Relaxed surfaces of NbPd2 (I4/mmm)

Miller indices refer to the conventional cell with roughly a = 3.4 Å, c = 8.4 Å. A slab's termination, or an adsorbate's site, needn't be the most stable one. Unless it was free, the lattice is the bulk crystal's, which may come from another functional.

A (110) slab (7 Nb and 14 Pd atoms), relaxed in r2SCAN:
21
Lattice="4.7617 0 0 -2.3809 4.2081 0 0 0 29.0652" pbc="T T F"
Nb 0 0 7.465
Pd 2.381 1.369 7.469
Pd 0 2.839 7.469
Nb 2.381 0 9.751
Pd 0 1.36 9.783
Pd 2.381 2.848 9.783
Pd 2.381 1.374 12.15
Pd 0 2.835 12.15
Nb 0 0 12.165
Nb 2.381 0 14.533
Pd 0 1.379 14.533
Pd 2.381 2.829 14.533
Nb 0 0 16.9
Pd 2.381 1.374 16.915
Pd 0 2.835 16.915
Nb 2.381 0 19.314
Pd 0 1.36 19.282
Pd 2.381 2.848 19.282
Nb 0 0 21.6
Pd 2.381 1.369 21.596
Pd 0 2.839 21.596

A (001) slab (4 Nb and 8 Pd atoms), relaxed in r2SCAN:
12
Lattice="3.3671 0 0 0 3.3671 0 0 0 30.1543" pbc="T T F"
Pd 0 0 7.418
Nb 1.684 1.684 8.78
Pd 0 0 10.162
Pd 1.684 1.684 11.581
Nb 0 0 12.975
Pd 1.684 1.684 14.345
Pd 0 0 15.809
Nb 1.684 1.684 17.179
Pd 0 0 18.573
Pd 1.684 1.684 19.992
Nb 0 0 21.374
Pd 1.684 1.684 22.736

A (112) slab (8 Nb and 16 Pd atoms), relaxed in r2SCAN:
24
Lattice="4.7617 0 0 0 4.835 0 0 0 30.6395" pbc="T T F"
Pd 0 2.429 7.637
Nb 2.381 3.778 8.084
Pd 0 4.814 8.912
Pd 2.381 1.426 9.204
Nb 0 2.465 10.223
Pd 2.381 3.836 10.625
Pd 0 0.043 11.702
Nb 2.381 1.4 12.107
Pd 0 2.444 13.061
Pd 2.381 3.879 13.428
Nb 0 0.098 14.382
Pd 2.381 1.446 14.793
Pd 0 2.508 15.847
Nb 2.381 3.855 16.257
Pd 0 0.074 17.211
Pd 2.381 1.509 17.578
Nb 0 2.554 18.533
Pd 2.381 3.91 18.938
Pd 0 0.117 20.015
Nb 2.381 1.489 20.417
Pd 0 2.527 21.435
Pd 2.381 3.975 21.728
Nb 0 0.176 22.555
Pd 2.381 1.524 23.002

A (103) slab (7 Nb and 14 Pd atoms), relaxed in r2SCAN:
21
Lattice="3.3671 0 0 -1.6835 6.5739 0 0 0 27.7546" pbc="T T F"
Pd 0 3.424 7.387
Pd 1.684 5.769 7.449
Nb 1.684 1.403 7.547
Nb 0 5.379 9.538
Pd 0 0.982 9.603
Pd 1.684 3.198 9.579
Nb 0 2.799 11.731
Pd 1.684 4.964 11.686
Pd 1.684 0.607 11.756
Nb 0 0.214 13.877
Pd 1.684 2.39 13.858
Pd 0 4.611 13.897
Nb 1.684 4.203 16.024
Pd 0 6.395 15.999
Pd 0 2.038 16.068
Nb 1.684 1.622 18.217
Pd 0 3.804 18.176
Pd 1.684 6.02 18.152
Nb 0 5.598 20.207
Pd 0 1.232 20.305
Pd 1.684 3.577 20.368
